Relaxed crystal structures

La4N2Se3 (C2/c), relaxed in r2SCAN+rVV10:
{"group": "C2/c", "cell": {"a": 13.347, "b": 10.342, "c": 6.57, "beta": 89.95}, "sites": [["La", "8f", 0.1255, 0.1816, 0.0294], ["La", "8f", 0.1647, 0.422, 0.5741], ["N", "8f", 0.2059, 0.3746, 0.9165], ["Se", "4e", 0, 0.4031, 0.25], ["Se", "8f", 0.1162, 0.1308, 0.5356]]}

Zr2N2Se (P63/mmc), relaxed in r2SCAN+rVV10:
{"group": "P6_3/mmc", "cell": {"a": 3.644, "c": 13.221}, "sites": [["Zr", "4f", "1/3", "2/3", 0.0984], ["N", "4f", "1/3", "2/3", 0.934], ["Se", "2b", 0, 0, 0.25]]}

Th2N2Se (P-3m1), relaxed in r2SCAN+rVV10:
{"group": "P-3m1", "cell": {"a": 4.028, "c": 7.165}, "sites": [["Th", "2d", "1/3", "2/3", 0.2959], ["N", "2d", "1/3", "2/3", 0.6264], ["Se", "1a", 0, 0, 0]]}

ZrNSe (P-3m1), relaxed in r2SCAN+rVV10:
{"group": "P-3m1", "cell": {"a": 3.684, "c": 8.727}, "sites": [["Zr", "2d", "1/3", "2/3", 0.3508], ["N", "2d", "1/3", "2/3", 0.6007], ["Se", "2c", 0, 0, 0.1344]]}

Hf2N2Se (P63/mmc), relaxed in r2SCAN+rVV10:
{"group": "P6_3/mmc", "cell": {"a": 3.607, "c": 13.14}, "sites": [["Hf", "4f", "1/3", "2/3", 0.0984], ["N", "4f", "1/3", "2/3", 0.934], ["Se", "2b", 0, 0, 0.25]]}

Hf5N4Se4 (P2/m), relaxed in r2SCAN+rVV10:
{"group": "P2/m", "cell": {"a": 6.238, "b": 3.652, "c": 10.074, "beta": 103.95}, "sites": [["Hf", "1a", 0, 0, 0], ["Se", "2m", 0.3852, 0, 0.1703], ["Se", "2n", 0.8643, 0.5, 0.1515], ["Hf", "2m", 0.7817, 0, 0.3758], ["Hf", "2n", 0.2832, 0.5, 0.3615], ["N", "2m", 0.1279, 0, 0.4075], ["N", "2n", 0.6384, 0.5, 0.4156]]}

PaNSe (P4/nmm), relaxed in r2SCAN+rVV10:
{"group": "P4/nmm", "origin": 2, "cell": {"a": 3.881, "c": 6.977}, "sites": [["N", "2a", 0.75, 0.25, 0], ["Pa", "2c", 0.25, 0.25, 0.1736], ["Se", "2c", 0.25, 0.25, 0.6316]]}

LaPaN2Se (I4mm), relaxed in r2SCAN+rVV10:
{"group": "I4mm", "cell": {"a": 3.928, "c": 12.513}, "sites": [["Se", "2a", 0, 0, 0], ["Pa", "2a", 0, 0, 0.6566], ["La", "2a", 0, 0, 0.346], ["N", "4b", 0, 0.5, 0.2331]]}

LaTaN2Se (P4mm), relaxed in r2SCAN:
{"group": "P4mm", "cell": {"a": 3.954, "c": 6.074}, "sites": [["N", "2c", 0.5, 0, 0], ["Ta", "1a", 0, 0, 0.0925], ["Se", "1a", 0, 0, 0.5015], ["La", "1b", 0.5, 0.5, 0.7651]]}

LaPaN2Se (P4mm), relaxed in r2SCAN+rVV10:
{"group": "P4mm", "cell": {"a": 4.18, "c": 6.249}, "sites": [["N", "2c", 0.5, 0, 0], ["Pa", "1a", 0, 0, 0.103], ["Se", "1a", 0, 0, 0.5676], ["La", "1b", 0.5, 0.5, 0.7689]]}

LaPaN2Se (P2/m), relaxed in r2SCAN+rVV10:
{"group": "P2/m", "cell": {"a": 6.955, "b": 3.95, "c": 7.073, "beta": 90.87}, "sites": [["Pa", "2m", 0.3376, 0, 0.3043], ["La", "2n", 0.8328, 0.5, 0.2845], ["N", "2m", 0.3547, 0, 0.6173], ["N", "2n", 0.8047, 0.5, 0.6369], ["Se", "1a", 0, 0, 0], ["Se", "1e", 0.5, 0.5, 0]]}

LaPaN2Se (P4mm), relaxed in r2SCAN:
{"group": "P4mm", "cell": {"a": 4.19, "c": 6.294}, "sites": [["N", "2c", 0.5, 0, 0], ["Pa", "1a", 0, 0, 0.102], ["Se", "1a", 0, 0, 0.5662], ["La", "1b", 0.5, 0.5, 0.77]]}

LaPaN2Se (Amm2), relaxed in r2SCAN:
{"group": "Amm2", "cell": {"a": 4.169, "b": 3.962, "c": 12.503}, "sites": [["La", "2a", 0, 0, 0], ["Pa", "2b", 0.5, 0, 0.3197], ["N", "2a", 0, 0, 0.3772], ["N", "2b", 0.5, 0, 0.8959], ["Se", "2b", 0.5, 0, 0.6321]]}

LaPaN2Se (Amm2), relaxed in r2SCAN+rVV10:
{"group": "Amm2", "cell": {"a": 4.158, "b": 3.954, "c": 12.4}, "sites": [["La", "2a", 0, 0, 0], ["Pa", "2b", 0.5, 0, 0.3184], ["N", "2a", 0, 0, 0.3762], ["N", "2b", 0.5, 0, 0.8952], ["Se", "2b", 0.5, 0, 0.6305]]}

LaPaN2Se (P3m1), relaxed in r2SCAN+rVV10:
{"group": "P3m1", "cell": {"a": 3.969, "c": 7.109}, "sites": [["Se", "1a", 0, 0, 0], ["Pa", "1b", "1/3", "2/3", 0.281], ["N", "1b", "1/3", "2/3", 0.5763], ["N", "1c", "2/3", "1/3", 0.3322], ["La", "1c", "2/3", "1/3", 0.6897]]}

LaPaN2Se (Cm), relaxed in r2SCAN+rVV10:
{"group": "Cm", "cell": {"a": 5.579, "b": 5.559, "c": 6.718, "beta": 111.31}, "sites": [["N", "4b", 0.25, 0.2501, 0], ["Pa", "2a", 0.0604, 0, 0.1517], ["La", "2a", 0.4001, 0, 0.774], ["Se", "2a", 0.7577, 0, 0.4706]]}
